Relaxed structures: InGeBr3

One point defect at a time was put into InGeBr3: Ge vacancy; In vacancy. The perfect cell has 30 atoms. Its lattice was held, and the atoms relaxed.

InGeBr3 (P-1), relaxed in PBEsol:
{"group": "P-1", "cell": {"a": 7.141, "b": 7.141, "c": 8.467, "alpha": 65.06, "beta": 65.06, "gamma": 60.0}, "sites": [["Br", "2i", 0.072, 0.4401, 0.78], ["Br", "2i", 0.2921, 0.9279, 0.2201], ["Br", "2i", 0.4401, 0.7079, 0.78], ["Ge", "2i", 0.3364, 0.3364, 0.9907], ["In", "2i", 0.1531, 0.1532, 0.5406]]}

A neutral Ge vacancy in InGeBr3 (P-1), 30-atom cell, relaxed in PBEsol:
29
Lattice="0 -4.1226 7.396 0 8.2453 7.396 -10.7109 -6.1839 0" pbc="T T T"
In -0.103 -0.275 3.261
In -7.089 -0.215 3.562
In -7.275 -4.037 3.994
In -3.529 2.295 4.013
Br -5.843 1.969 5.298
Br -2.573 0.217 5.367
Br -9.377 -8.32 5.474
Br -5.976 -6.27 5.471
Br -9.828 -4.431 5.582
Br -2.555 4.225 5.641
Br -9.063 -0.067 5.971
Br -2.388 -3.884 6.11
Br -5.778 -2.131 6.169
Ge -0.102 0.124 7.228
Ge -3.556 -2.067 7.48
Ge -3.567 5.996 7.55
Ge -7.25 -0.066 7.757
Br -8.476 -6.378 8.484
Br -0.853 1.903 8.809
Br -8.146 2.198 8.929
Br -5.014 4.371 8.928
Br -1.571 5.636 9
Br -4.385 -3.82 9.268
Br -8.322 -1.778 9.3
Br -4.703 -0.131 9.695
Br -1.403 -1.723 9.815
In -3.285 2.368 10.849
In -10.691 -2.293 11.209
Ge -7.253 0.092 14.337

A neutral In vacancy in InGeBr3 (P-1), 30-atom cell, relaxed in PBEsol:
29
Lattice="0 -4.1226 7.396 0 8.2453 7.396 -10.7109 -6.1839 0" pbc="T T T"
In -10.698 -6.367 3.416
In -7.124 -4.105 3.97
In -3.559 2.032 4.039
Br -5.813 -6.407 5.67
Br -9.79 -4.251 5.738
Br -6.238 2.097 5.724
Br -2.305 4.381 5.69
Br -9.448 -8.025 5.835
Br -2.675 -4.202 5.806
Br -5.869 -1.766 5.797
Br -9.282 -0.164 5.787
Br -2.187 -0.238 5.83
Ge -7.156 -8.219 7.352
Ge -10.659 -6.202 7.389
Ge -7.222 -0.025 7.373
Ge -3.542 -2.086 7.499
Ge -0.032 4.111 7.459
Br -1.248 6.01 8.896
Br -8.285 -6.284 8.994
Br -8.497 -1.905 8.959
Br -8.218 2.211 9.013
Br -1.02 2.182 9.002
Br -4.926 4.163 9.023
Br -4.564 -4.101 9.065
Br -1.33 -2 9.089
Br -4.713 -0.232 9.147
In -7.239 -4.008 10.827
In -3.473 2.138 10.757
Ge -3.55 2.095 14.734
